Relaxed point defects in CaTiO3 (R-3)

Each is one defect in a periodic cell, named by the atoms that it adds and removes. Nearby atoms may have rearranged, and its site needn't be the most stable one. Unless it was free, the lattice is the bulk crystal's, which may come from another functional.

One O vacancy (Ca12O35Ti12, charge +2), loosely relaxed in r2SCAN:
59
Lattice="-2.6423 -7.6275 5.003 -7.9268 1.5255 5.003 -7.9268 -1.5255 -5.003" pbc="T T T"
Ca -7.902 -1.292 -3.15
O -6.612 -1.997 -1.226
O -8.932 -6.207 -1.082
O -11.151 -4.57 -1.095
O -11.71 -1.744 -1.073
Ti -5.311 -3.155 -0.254
Ti -10.91 -3.063 -0.015
Ti -10.535 -6.046 0.246
Ti -2.688 -1.524 0.217
Ti -13.362 -1.405 0.187
Ti -7.767 -1.451 0.259
O -9.539 -1.9 0.69
O -4.361 -1.801 1.048
O -14.975 -1.714 1.049
O -4.644 -4.537 1.059
O -6.859 -2.893 1.088
O -12.713 0.06 1.145
O -9.363 -7.193 1.175
O -12.103 -6.508 1.186
O -6.837 -6.454 1.175
O -10.11 -4.459 1.209
O -12.264 -2.797 1.189
O -7.255 0.031 1.155
O -2.124 0.001 1.184
Ca -10.587 -0.065 1.967
Ca -13.218 -4.716 2.053
Ca -7.972 -4.675 2.059
Ca -5.185 0.069 2.071
Ca -15.764 -2.97 2.849
Ca -5.324 -3.035 2.895
Ca -7.884 -7.749 3.037
Ca -13.158 -7.644 3.038
Ca -10.613 -3.061 3.109
O -13.737 -3.191 3.85
O -8.478 -3.137 3.85
O -11.683 -1.168 3.799
O -9.094 -0.346 3.783
O -11.041 -7.745 3.881
O -5.773 -7.659 3.878
O -16.484 -7.605 3.92
O -8.842 -5.86 3.922
O -14.184 -5.828 3.915
O -3.563 -5.789 3.928
O -11.614 -4.909 3.86
O -6.317 -4.815 3.912
O -6.323 -1.183 3.85
Ti -7.971 -1.538 4.704
Ti -10.507 -6.102 4.756
Ti -5.246 -6.088 4.788
Ti -15.83 -6.013 4.794
Ti -13.167 -4.634 5.257
Ti -7.884 -4.564 5.256
O -12.088 -5.931 6.102
O -9.558 -4.889 6.109
O -7.368 -2.948 6.12
O -9.519 -1.276 6.093
O -6.763 -5.759 6.183
Ca -10.516 -3.054 7.099
Ca -10.624 -6.141 7.944

One O vacancy (Ca12O35Ti12, charge +1, atomic moments summing to 0.6 μB), loosely relaxed in r2SCAN:
59
Lattice="-2.6423 -7.6275 5.003 -7.9268 1.5255 5.003 -7.9268 -1.5255 -5.003" pbc="T T T"
Ca -7.913 -1.363 -3.088
Ca -7.899 -4.472 -2.093
O -6.558 -1.948 -1.203
O -8.939 -6.268 -1.102
O -11.13 -4.616 -1.134
O -11.69 -1.768 -1.118
Ti -5.325 -3.114 -0.266
Ti -10.755 -3.066 -0.132
Ti -10.535 -6.068 0.228
Ti -13.297 -1.469 0.215
Ti -2.685 -1.523 0.223
Ti -7.884 -1.513 0.267
O -9.594 -1.843 0.979
O -4.672 -4.519 1.077
O -6.884 -2.888 1.094
O -12.194 -2.789 1.143
O -14.938 -1.756 1.072
O -4.364 -1.789 1.056
O -12.699 0.049 1.139
O -7.317 0.022 1.132
O -9.392 -7.255 1.157
O -12.128 -6.468 1.161
O -6.845 -6.456 1.165
O -10.055 -4.485 1.155
O -2.109 0.015 1.152
Ca -10.589 0.001 1.998
Ca -13.205 -4.655 2.055
Ca -7.955 -4.675 2.068
Ca -5.24 0.067 2.057
Ca -5.308 -3.024 2.895
Ca -7.91 -7.743 3.023
Ca -13.18 -7.65 2.991
Ca -10.581 -3.016 2.999
O -11.666 -1.169 3.814
O -9.08 -0.317 3.822
O -11.093 -7.723 3.881
O -5.804 -7.652 3.877
O -16.447 -7.635 3.909
O -8.855 -5.862 3.921
O -14.168 -5.827 3.907
O -3.573 -5.812 3.912
O -11.598 -4.856 3.87
O -6.318 -4.801 3.903
O -13.762 -3.167 3.854
O -8.487 -3.135 3.875
O -6.324 -1.193 3.855
Ti -7.964 -1.536 4.73
Ti -15.82 -6.051 4.781
Ti -10.526 -6.114 4.755
Ti -5.253 -6.084 4.773
Ti -13.169 -4.603 5.25
Ti -7.894 -4.56 5.261
O -12.079 -5.879 6.115
O -9.534 -4.906 6.133
O -7.375 -2.954 6.139
O -9.526 -1.275 6.104
O -6.776 -5.786 6.16
Ca -10.528 -3.075 7.075
Ca -10.593 -6.149 7.95

One Ca vacancy (Ca11O36Ti12, charge -2), relaxed in r2SCAN:
59
Lattice="-2.6423 -7.6275 5.003 -7.9268 1.5255 5.003 -7.9268 -1.5255 -5.003" pbc="T T T"
Ca -7.877 -4.126 -2.119
O -8.843 -6.214 -1.189
O -11.155 -4.618 -1.127
O -9.088 -2.594 -1.07
O -6.479 -2.036 -1.08
O -11.702 -1.752 -1.127
Ti -5.298 -3.14 -0.196
Ti -10.657 -3.038 -0.2
Ti -10.582 -6.088 0.238
Ti -13.269 -1.475 0.219
Ti -2.682 -1.538 0.22
Ti -7.953 -1.548 0.275
O -9.424 -7.259 1.018
O -14.91 -1.785 0.993
O -2.155 0.027 1.022
O -6.846 -6.478 1.116
O -12.174 -6.4 1.131
O -10.021 -4.484 1.13
O -12.215 -2.821 1.116
O -4.346 -1.833 1.113
O -12.706 0.042 1.125
O -4.679 -4.56 1.152
O -6.921 -2.895 1.168
O -9.633 -1.734 1.162
O -7.291 0.009 1.178
Ca -5.19 0.1 2.036
Ca -13.261 -4.67 2.12
Ca -7.931 -4.727 2.065
Ca -10.682 0.107 2.058
Ca -12.832 -7.885 2.903
Ca -8.368 -7.867 2.891
Ca -10.573 -3.008 2.922
Ca -5.312 -3.003 2.93
O -6.017 -7.647 3.845
O -6.352 -1.164 3.777
O -9.107 -0.268 3.839
O -16.403 -7.618 3.852
O -10.9 -7.647 3.935
O -14.05 -5.962 3.925
O -8.831 -5.831 3.925
O -3.621 -5.821 3.873
O -11.559 -4.817 3.928
O -6.338 -4.774 3.876
O -13.78 -3.2 3.909
O -8.507 -3.116 3.874
O -11.632 -1.235 3.868
Ti -5.311 -6.144 4.719
Ti -15.8 -6.032 4.693
Ti -7.946 -1.496 4.727
Ti -10.471 -6.089 4.834
Ti -7.86 -4.532 5.237
Ti -13.142 -4.632 5.258
O -6.75 -5.761 6.137
O -7.34 -2.934 6.087
O -9.528 -1.282 6.098
O -12.041 -5.867 6.176
O -9.478 -4.899 6.179
Ca -10.476 -3.059 7.105
Ca -10.551 -6.171 8.016

One Ti vacancy (Ca12O36Ti11, charge -4), loosely relaxed in r2SCAN:
59
Lattice="-2.6423 -7.6275 5.003 -7.9268 1.5255 5.003 -7.9268 -1.5255 -5.003" pbc="T T T"
Ca -7.94 -1.535 -2.713
O -9.043 -2.966 -1.28
O -6.121 -1.768 -1.306
O -9.019 -6.326 -1.119
O -11.665 -1.8 -1.086
O -11.224 -4.713 -1.009
Ti -10.443 -3.005 -0.17
Ti -5.398 -2.959 -0.19
Ti -2.629 -1.568 0.211
Ti -10.616 -6.109 0.25
Ti -13.18 -1.54 0.257
O -9.514 -7.452 1.086
O -12.274 -6.428 1.108
O -6.971 -6.351 1.08
O -14.893 -1.75 1.081
O -12.57 0.066 1.071
O -2.071 0.058 1.107
O -10.039 -4.602 1.187
O -4.611 -4.631 1.187
O -6.613 -2.904 1.169
O -12.296 -2.844 1.173
O -9.805 -1.98 1.194
O -4.196 -1.853 1.188
Ca -7.93 -4.448 1.979
Ca -5.331 -0.085 2.016
Ca -13.185 -4.635 2.112
Ca -2.639 -4.442 2.134
Ca -10.506 -0.092 2.056
Ca -13.307 -7.674 2.931
Ca -7.914 -7.522 2.888
Ca -15.769 -3.091 2.905
Ca -10.589 -3.102 3.024
Ca -5.287 -3.078 2.996
O -11.24 -7.515 3.689
O -16.401 -7.659 3.834
O -14.253 -5.806 3.832
O -6.374 -4.876 3.84
O -5.868 -7.709 3.874
O -3.671 -5.835 3.877
O -8.945 -5.724 3.863
O -11.723 -4.773 3.93
O -13.784 -3.083 3.926
O -8.45 -3.055 3.85
O -6.255 -1.208 3.865
O -8.933 -0.189 3.858
O -11.431 -1.254 3.955
Ti -15.86 -6.103 4.749
Ti -7.891 -1.476 4.748
Ti -10.6 -6.262 4.774
Ti -5.303 -6.134 4.759
Ti -7.986 -4.559 5.222
Ti -13.15 -4.538 5.257
O -9.899 -7.274 6.117
O -12.171 -5.926 6.114
O -6.911 -5.879 6.1
O -9.572 -4.632 6.12
O -7.264 -2.973 6.061
O -9.428 -1.292 6.087
Ca -10.536 -6.028 7.891

One Ti vacancy (Ca12O36Ti11, charge -3, atomic moments summing to 0.8 μB), loosely relaxed in r2SCAN:
59
Lattice="-2.6423 -7.6275 5.003 -7.9268 1.5255 5.003 -7.9268 -1.5255 -5.003" pbc="T T T"
Ca -7.938 -1.558 -2.647
O -9.005 -3.049 -1.266
O -9.098 -6.392 -1.159
O -6.077 -1.717 -1.231
O -11.614 -1.787 -1.071
O -11.237 -4.711 -1
Ti -5.223 -2.976 -0.317
Ti -10.422 -3.024 -0.164
Ti -10.65 -6.151 0.239
Ti -2.561 -1.532 0.24
Ti -13.151 -1.52 0.264
O -7.057 -6.307 1.038
O -9.542 -7.498 1.071
O -12.316 -6.446 1.096
O -14.857 -1.755 1.105
O -2.057 0.046 1.138
O -12.534 0.092 1.069
O -10.09 -4.666 1.211
O -4.853 -4.525 1.215
O -6.563 -2.925 1.161
O -12.235 -2.784 1.205
O -9.69 -2.092 1.223
O -4.141 -1.896 1.176
Ca -7.975 -4.439 1.976
Ca -10.421 -0.154 2.018
Ca -5.344 -0.123 1.984
Ca -13.119 -4.598 2.082
Ca -2.751 -4.404 2.082
Ca -13.358 -7.628 2.921
Ca -7.88 -7.491 2.871
Ca -15.773 -3.195 2.897
Ca -10.536 -3.155 3.029
Ca -5.312 -3.089 3.109
O -11.292 -7.492 3.724
O -16.344 -7.665 3.814
O -3.73 -5.808 3.839
O -14.273 -5.725 3.826
O -8.992 -5.705 3.85
O -6.419 -4.924 3.817
O -8.404 -3.042 3.85
O -5.861 -7.738 3.894
O -13.744 -3.039 3.853
O -11.394 -1.295 3.927
O -6.229 -1.189 3.866
O -8.909 -0.166 3.879
O -11.748 -4.741 3.974
Ti -15.899 -6.102 4.746
Ti -10.618 -6.23 4.791
Ti -5.337 -6.139 4.752
Ti -7.859 -1.467 4.756
Ti -13.237 -4.551 5.225
Ti -7.997 -4.554 5.223
O -7.205 -2.994 6.037
O -9.946 -7.248 6.149
O -6.947 -5.909 6.082
O -9.595 -4.582 6.112
O -9.399 -1.314 6.086
O -12.226 -5.844 6.151
Ca -10.506 -5.978 7.921

One interstitial O atom (Ca12O37Ti12, charge -2), loosely relaxed in r2SCAN:
61
Lattice="-2.6423 -7.6275 5.003 -7.9268 1.5255 5.003 -7.9268 -1.5255 -5.003" pbc="T T T"
Ca -7.989 -1.452 -2.965
Ca -7.968 -4.514 -2.012
O -11.733 -1.903 -1.195
O -6.398 -1.837 -1.153
O -11.124 -4.652 -1.057
O -8.984 -2.698 -1.117
O -8.981 -6.295 -1.026
Ti -5.299 -3.089 -0.2
Ti -10.602 -3.052 -0.149
O -13.757 -3.615 0.048
Ti -13.29 -1.663 0.097
Ti -2.628 -1.58 0.232
Ti -7.91 -1.541 0.198
Ti -10.533 -6.092 0.285
O -7.288 0.048 0.966
O -4.685 -4.554 1.134
O -6.857 -2.832 1.115
O -4.326 -1.848 1.111
O -14.973 -1.711 1.099
O -12.712 0.032 1.084
O -2.133 0.019 1.137
O -9.451 -7.356 1.179
O -12.175 -6.432 1.159
O -6.861 -6.449 1.184
O -9.974 -4.512 1.184
O -9.481 -1.806 1.154
O -11.908 -2.568 1.253
Ca -5.237 0.051 1.903
Ca -13.196 -4.501 2.007
Ca -10.668 -0.068 2.026
Ca -7.851 -4.627 2.088
Ca -7.938 -7.692 2.955
Ca -13.284 -7.643 2.96
Ca -10.455 -2.999 3.028
Ca -5.332 -2.864 3.044
O -6.652 -0.677 3.506
O -11.184 -7.66 3.834
O -16.286 -7.591 3.794
O -5.874 -7.675 3.88
O -3.548 -5.917 3.933
O -14.154 -5.793 3.913
O -8.901 -5.818 3.864
O -11.611 -4.77 3.893
O -6.287 -4.829 3.87
O -13.812 -3.126 3.913
O -8.354 -3.139 3.906
O -11.622 -1.239 3.888
O -9.146 -0.348 3.888
Ti -10.559 -6.109 4.718
Ti -5.248 -6.113 4.738
Ti -15.811 -6.126 4.802
Ti -7.792 -1.543 4.83
Ti -13.173 -4.61 5.261
Ti -7.931 -4.545 5.29
O -12.116 -5.932 6.107
O -6.794 -5.804 6.115
O -9.592 -4.942 6.116
O -9.525 -1.317 6.146
O -7.616 -3.08 6.359
Ca -10.538 -3.125 7.139
Ca -10.512 -6.333 7.958

One interstitial O atom (Ca12O37Ti12, charge -3, atomic moments summing to 0.9 μB), loosely relaxed in r2SCAN:
61
Lattice="-2.6423 -7.6275 5.003 -7.9268 1.5255 5.003 -7.9268 -1.5255 -5.003" pbc="T T T"
Ca -7.982 -1.443 -2.961
Ca -7.957 -4.506 -2.035
O -11.72 -1.885 -1.194
O -6.389 -1.823 -1.152
O -11.132 -4.657 -1.067
O -8.973 -2.712 -1.109
O -8.974 -6.268 -1.006
Ti -5.295 -3.078 -0.198
Ti -10.616 -3.044 -0.15
O -13.778 -3.66 0.055
Ti -13.324 -1.675 0.088
Ti -2.606 -1.584 0.231
Ti -7.919 -1.546 0.195
Ti -10.535 -6.085 0.277
O -7.29 0.043 0.966
O -4.666 -4.546 1.133
O -6.862 -2.839 1.109
O -4.34 -1.836 1.102
O -14.967 -1.691 1.123
O -2.121 0.012 1.143
O -12.679 0.07 1.077
O -9.445 -7.353 1.18
O -12.176 -6.428 1.163
O -6.854 -6.419 1.183
O -9.98 -4.507 1.187
O -9.486 -1.797 1.157
O -11.922 -2.586 1.257
Ca -5.236 0.06 1.905
Ca -13.214 -4.503 2.007
Ca -10.662 -0.066 2.034
Ca -7.867 -4.621 2.089
Ca -7.923 -7.692 2.941
Ca -13.287 -7.638 2.956
Ca -10.47 -3.001 3.02
Ca -5.341 -2.854 3.041
O -6.627 -0.682 3.496
O -11.197 -7.669 3.844
O -16.296 -7.562 3.781
O -6.279 -4.833 3.848
O -5.878 -7.665 3.877
O -3.532 -5.925 3.943
O -14.143 -5.786 3.915
O -8.905 -5.85 3.854
O -11.608 -4.775 3.892
O -8.377 -3.164 3.867
O -13.806 -3.12 3.914
O -11.621 -1.239 3.885
O -9.158 -0.325 3.897
Ti -10.548 -6.107 4.726
Ti -5.254 -6.111 4.738
Ti -15.807 -6.126 4.807
Ti -7.786 -1.582 4.865
Ti -13.168 -4.602 5.262
Ti -7.925 -4.534 5.26
O -12.124 -5.93 6.115
O -6.779 -5.816 6.098
O -9.606 -4.953 6.108
O -9.537 -1.332 6.159
O -7.645 -3.111 6.404
Ca -10.517 -3.143 7.149
Ca -10.506 -6.351 7.963

One interstitial Ca atom (Ca13O36Ti12, charge +2), loosely relaxed in r2SCAN:
61
Lattice="-2.6423 -7.6275 5.003 -7.9268 1.5255 5.003 -7.9268 -1.5255 -5.003" pbc="T T T"
Ca -8.078 -1.502 -2.977
Ca -8.029 -4.692 -2.028
O -11.645 -1.929 -1.254
O -9.04 -6.482 -1.148
O -11.051 -4.703 -1.111
O -8.892 -2.766 -1.106
O -6.335 -1.716 -1.024
Ti -10.515 -3.14 -0.198
Ti -13.162 -1.537 -0.19
Ti -10.55 -6.182 0.234
Ti -5.336 -3.046 0.189
Ti -2.628 -1.577 0.194
Ti -7.982 -1.442 0.198
O -12.163 -2.867 1.023
O -14.85 -1.751 1.022
O -12.564 -0.005 1.008
O -9.465 -7.478 1.099
O -12.164 -6.509 1.145
O -6.963 -6.45 1.115
O -9.958 -4.569 1.117
O -9.605 -1.816 1.105
O -2.188 0.003 1.124
O -7.446 0.12 1.11
O -4.903 -4.532 1.298
O -6.852 -2.655 1.253
O -4.225 -1.948 1.266
Ca -5.296 -0.038 1.783
Ca -13.141 -4.706 2.044
Ca -7.832 -4.542 2.042
Ca -10.467 0.11 2.027
Ca -13.213 -1.528 2.5
Ca -13.308 -7.668 2.961
Ca -7.997 -7.505 2.959
Ca -10.42 -3.08 2.975
Ca -5.273 -3.018 3.218
O -16.234 -7.678 3.703
O -6.345 -1.109 3.735
O -5.936 -7.732 3.901
O -11.182 -7.643 3.885
O -3.661 -5.852 3.891
O -14.176 -5.76 3.887
O -8.974 -5.703 3.857
O -6.376 -4.87 3.881
O -11.673 -4.733 3.903
O -8.383 -3.06 3.878
O -9.039 -0.214 3.893
O -13.859 -3.051 3.992
O -11.575 -1.305 3.978
Ti -5.306 -6.156 4.758
Ti -15.817 -6.113 4.789
Ti -10.587 -6.029 4.767
Ti -7.943 -1.48 4.808
Ti -13.249 -4.571 5.217
Ti -7.906 -4.527 5.247
O -6.836 -5.813 6.124
O -9.551 -4.833 6.114
O -7.276 -2.952 6.105
O -9.458 -1.317 6.112
O -12.099 -5.728 6.15
Ca -10.672 -3.079 7.036
Ca -10.467 -6.081 7.972

One interstitial Ca atom (Ca13O36Ti12, charge +1, atomic moments summing to 0.9 μB), loosely relaxed in r2SCAN:
61
Lattice="-2.6423 -7.6275 5.003 -7.9268 1.5255 5.003 -7.9268 -1.5255 -5.003" pbc="T T T"
Ca -8.069 -1.491 -2.959
Ca -8.039 -4.687 -2.041
O -11.627 -1.924 -1.243
O -9.043 -6.474 -1.148
O -11.058 -4.698 -1.116
O -8.889 -2.767 -1.106
O -6.357 -1.688 -1.054
Ti -10.53 -3.123 -0.212
Ti -13.167 -1.55 -0.12
Ti -5.33 -3.033 0.12
Ti -10.545 -6.171 0.235
Ti -2.64 -1.582 0.213
Ti -7.967 -1.459 0.212
O -12.555 0.03 1.036
O -9.466 -7.475 1.1
O -12.163 -6.5 1.148
O -6.963 -6.423 1.111
O -9.942 -4.579 1.112
O -12.139 -2.895 1.053
O -14.889 -1.767 1.053
O -9.608 -1.815 1.105
O -2.168 0.013 1.121
O -7.438 0.116 1.115
O -6.871 -2.659 1.243
O -4.23 -1.901 1.246
O -4.876 -4.538 1.28
Ca -5.301 -0.029 1.861
Ca -7.834 -4.536 2.042
Ca -10.458 0.105 2.039
Ca -13.158 -4.712 2.054
Ca -13.212 -1.529 2.5
Ca -7.981 -7.498 2.948
Ca -13.305 -7.674 2.961
Ca -10.429 -3.091 2.958
Ca -5.268 -3.028 3.14
O -16.263 -7.672 3.722
O -6.34 -1.157 3.755
O -5.924 -7.72 3.892
O -11.197 -7.631 3.89
O -14.176 -5.786 3.891
O -3.663 -5.847 3.889
O -8.976 -5.711 3.854
O -6.374 -4.864 3.882
O -11.673 -4.735 3.902
O -8.402 -3.07 3.881
O -11.535 -1.29 3.949
O -9.012 -0.202 3.896
O -13.869 -3.087 3.965
Ti -5.304 -6.155 4.762
Ti -15.815 -6.129 4.777
Ti -10.594 -6.038 4.767
Ti -7.93 -1.474 4.789
Ti -13.251 -4.555 5.228
Ti -7.908 -4.529 5.242
O -6.837 -5.82 6.123
O -12.096 -5.736 6.15
O -9.549 -4.838 6.115
O -7.288 -2.964 6.113
O -9.486 -1.329 6.109
Ca -10.667 -3.089 7.036
Ca -10.472 -6.07 7.971

One interstitial Ti atom (Ca12O36Ti13, charge +4), loosely relaxed in r2SCAN:
61
Lattice="-2.6423 -7.6275 5.003 -7.9268 1.5255 5.003 -7.9268 -1.5255 -5.003" pbc="T T T"
Ca -8.012 -1.492 -2.992
Ca -8.016 -4.665 -2.073
O -6.29 -1.914 -1.281
O -9.035 -6.42 -1.141
O -11.147 -4.684 -1.095
O -8.94 -2.804 -1.109
O -11.677 -1.896 -1.148
Ti -10.51 -3.155 -0.205
Ti -13.203 -1.521 -0.133
Ti -5.312 -3.084 0.119
Ti -10.605 -6.167 0.235
Ti -8.029 -1.486 0.201
Ti -2.589 -1.509 0.195
O -9.467 -7.405 1.11
O -12.19 -6.534 1.143
O -6.942 -6.48 1.106
O -4.849 -4.58 1.138
O -10.033 -4.539 1.122
O -6.847 -2.734 1.133
O -4.245 -1.951 1.147
O -9.59 -1.823 1.107
O -7.38 0.051 1.082
O -2.158 -0.029 1.155
O -12.219 -2.74 1.259
O -14.733 -1.822 1.26
O -12.706 -0.112 1.259
Ca -5.266 -0.043 1.845
Ca -13.197 -4.726 2.018
Ca -7.888 -4.596 2.003
Ca -10.521 0.04 2.052
Ti -13.22 -1.578 2.494
Ca -13.259 -7.676 2.98
Ca -7.961 -7.553 2.969
Ca -10.487 -3.144 2.984
Ca -5.337 -3.043 3.146
O -13.746 -3.008 3.702
O -11.715 -1.297 3.72
O -16.308 -7.666 3.831
O -8.961 -5.735 3.841
O -8.408 -3.084 3.827
O -6.357 -1.135 3.836
O -11.12 -7.724 3.869
O -5.901 -7.74 3.918
O -3.649 -5.851 3.89
O -14.201 -5.791 3.889
O -11.684 -4.858 3.88
O -6.383 -4.896 3.858
O -9.049 -0.241 3.904
Ti -5.306 -6.138 4.749
Ti -10.542 -6.096 4.756
Ti -15.885 -6.033 4.8
Ti -7.993 -1.596 4.791
Ti -13.191 -4.697 5.19
Ti -7.921 -4.597 5.237
O -12.116 -5.83 6.136
O -6.835 -5.837 6.127
O -9.57 -4.887 6.102
O -7.33 -2.998 6.072
O -9.479 -1.35 6.082
Ca -10.657 -3.097 7.046
Ca -10.509 -6.126 7.949

One interstitial Ti atom (Ca12O36Ti13, charge +3, atomic moments summing to 0.9 μB), loosely relaxed in r2SCAN:
61
Lattice="-2.6423 -7.6275 5.003 -7.9268 1.5255 5.003 -7.9268 -1.5255 -5.003" pbc="T T T"
Ca -8.025 -1.485 -2.985
Ca -8.026 -4.668 -2.075
O -6.325 -1.861 -1.276
O -9.038 -6.442 -1.15
O -11.138 -4.69 -1.102
O -8.942 -2.797 -1.119
O -11.674 -1.905 -1.141
Ti -10.518 -3.145 -0.217
Ti -5.315 -3.082 0.018
Ti -13.204 -1.55 -0.035
Ti -10.598 -6.169 0.233
Ti -8.006 -1.493 0.205
Ti -2.608 -1.525 0.202
O -9.468 -7.414 1.108
O -12.186 -6.534 1.148
O -6.948 -6.458 1.099
O -10.014 -4.554 1.111
O -4.846 -4.569 1.137
O -6.847 -2.733 1.122
O -4.254 -1.934 1.131
O -9.581 -1.834 1.107
O -7.377 0.054 1.085
O -2.169 -0.026 1.153
O -12.194 -2.777 1.256
O -14.781 -1.824 1.253
O -12.675 -0.07 1.258
Ca -5.27 -0.05 1.906
Ca -13.207 -4.727 2.026
Ca -7.882 -4.58 2.003
Ca -10.495 0.037 2.057
Ti -13.223 -1.557 2.493
Ca -13.272 -7.686 2.984
Ca -7.951 -7.541 2.961
Ca -10.49 -3.149 2.968
Ca -5.318 -3.049 3.077
O -13.771 -3.041 3.723
O -11.666 -1.286 3.728
O -16.31 -7.687 3.849
O -8.967 -5.732 3.839
O -8.418 -3.085 3.834
O -6.341 -1.169 3.849
O -11.142 -7.708 3.877
O -5.887 -7.732 3.904
O -3.653 -5.854 3.889
O -14.201 -5.806 3.893
O -6.379 -4.885 3.863
O -11.685 -4.847 3.882
O -9.026 -0.234 3.906
Ti -15.878 -6.063 4.79
Ti -10.554 -6.095 4.755
Ti -5.307 -6.14 4.752
Ti -7.979 -1.583 4.785
Ti -13.199 -4.67 5.203
Ti -7.923 -4.595 5.234
O -12.114 -5.817 6.141
O -6.845 -5.846 6.125
O -9.571 -4.886 6.103
O -7.343 -3.004 6.085
O -9.495 -1.353 6.081
Ca -10.66 -3.102 7.038
Ca -10.498 -6.116 7.956

O in place of one Ca atom (Ca11O37Ti12, charge +2), loosely relaxed in r2SCAN:
60
Lattice="-2.6423 -7.6275 5.003 -7.9268 1.5255 5.003 -7.9268 -1.5255 -5.003" pbc="T T T"
O -8.121 -1.817 -3.448
Ca -7.956 -4.313 -2.063
O -11.108 -4.649 -1.157
O -11.729 -1.788 -1.206
O -8.835 -6.254 -1.089
O -9.097 -2.617 -1.125
O -6.528 -2.04 -1.082
Ti -10.617 -3.101 -0.2
Ti -5.44 -3.188 -0.148
Ti -2.827 -1.7 0.071
Ti -13.096 -1.502 0.06
Ti -10.512 -6.095 0.189
Ti -7.971 -1.528 0.234
O -15.356 -1.271 0.92
O -9.415 -7.33 1.044
O -1.432 -0.131 1.036
O -12.126 -6.452 1.111
O -9.996 -4.492 1.108
O -12.263 -2.872 1.062
O -4.338 -1.757 1.133
O -9.7 -1.74 1.06
O -12.727 -0.037 1.118
O -6.813 -6.595 1.214
O -4.752 -4.54 1.186
O -6.93 -2.861 1.188
O -7.37 -0.022 1.213
Ca -5.258 0.215 1.902
Ca -10.66 0.156 1.964
Ca -13.257 -4.72 2.126
Ca -7.887 -4.747 2.08
Ca -10.625 -2.995 2.878
Ca -8.302 -7.88 2.95
Ca -12.863 -7.831 2.961
Ca -5.299 -2.831 2.97
O -9.225 -0.436 3.73
O -16.361 -7.632 3.828
O -10.887 -7.618 3.932
O -3.543 -5.819 3.885
O -6.272 -4.674 3.872
O -13.834 -3.223 3.928
O -8.57 -3.217 3.882
O -11.721 -1.235 3.863
O -14.008 -5.996 3.98
O -8.733 -5.88 4.037
O -11.536 -4.796 3.974
O -6.458 -1.101 4.074
O -5.865 -7.632 4.175
Ti -15.733 -6.104 4.739
Ti -5.254 -5.901 4.696
Ti -8.157 -1.642 4.694
Ti -10.455 -6.089 4.87
Ti -13.12 -4.633 5.298
Ti -7.868 -4.556 5.312
O -7.384 -2.862 6.122
O -9.577 -1.326 6.071
O -11.977 -5.792 6.237
O -6.61 -5.724 6.178
O -9.385 -4.972 6.278
Ca -10.552 -3.153 7.07
Ca -10.572 -6.267 8.118

O in place of one Ca atom (Ca11O37Ti12, charge +4), loosely relaxed in r2SCAN:
60
Lattice="-2.6423 -7.6275 5.003 -7.9268 1.5255 5.003 -7.9268 -1.5255 -5.003" pbc="T T T"
O -9.104 -1.303 -3.957
O -7.991 -1.082 -3.272
Ca -7.966 -4.264 -2.085
O -11.786 -1.876 -1.252
O -11.111 -4.667 -1.198
O -9.148 -2.58 -1.205
O -6.589 -2.025 -1.155
O -8.839 -6.287 -0.822
Ti -5.512 -3.154 -0.178
Ti -10.589 -3.032 -0.218
Ti -10.537 -5.931 0.022
Ti -2.927 -1.709 0.028
Ti -13.019 -1.428 0.138
Ti -8.009 -1.546 0.196
O -14.938 -1.789 0.393
O -9.733 -1.778 1.045
O -12.086 -6.411 1.083
O -9.999 -4.491 1.09
O -12.261 -2.849 1.059
O -4.467 -1.679 1.055
O -12.605 0.059 1.126
O -9.845 -7.78 1.215
O -6.819 -6.569 1.199
O -4.749 -4.467 1.18
O -6.958 -2.848 1.156
O -7.48 -0.053 1.225
Ca -10.469 0.172 1.91
Ca -5.319 0.312 1.869
Ca -13.28 -4.699 2.098
Ca -7.897 -4.716 2.091
Ca -10.681 -2.973 2.856
Ca -5.271 -2.808 2.911
Ca -12.947 -7.873 2.959
Ca -8.007 -7.919 3.078
O -16.263 -7.611 3.842
O -3.536 -5.776 3.817
O -11.804 -1.167 3.803
O -9.28 -0.471 3.765
O -13.919 -5.986 3.943
O -6.266 -4.64 3.871
O -8.663 -3.285 3.913
O -13.861 -3.22 3.933
O -11.005 -7.603 3.982
O -8.736 -5.946 4.021
O -11.523 -4.755 4.01
O -6.609 -0.999 4.131
O -5.777 -7.621 4.209
Ti -15.538 -6.114 4.715
Ti -5.196 -5.864 4.683
Ti -8.359 -1.733 4.801
Ti -10.459 -6.053 4.879
Ti -7.842 -4.602 5.286
Ti -13.082 -4.548 5.325
O -9.69 -1.322 6.105
O -6.562 -5.721 6.16
O -7.478 -2.922 6.154
O -11.917 -5.663 6.29
O -9.32 -5.104 6.3
Ca -10.562 -3.281 6.963
Ca -10.542 -6.283 8.258
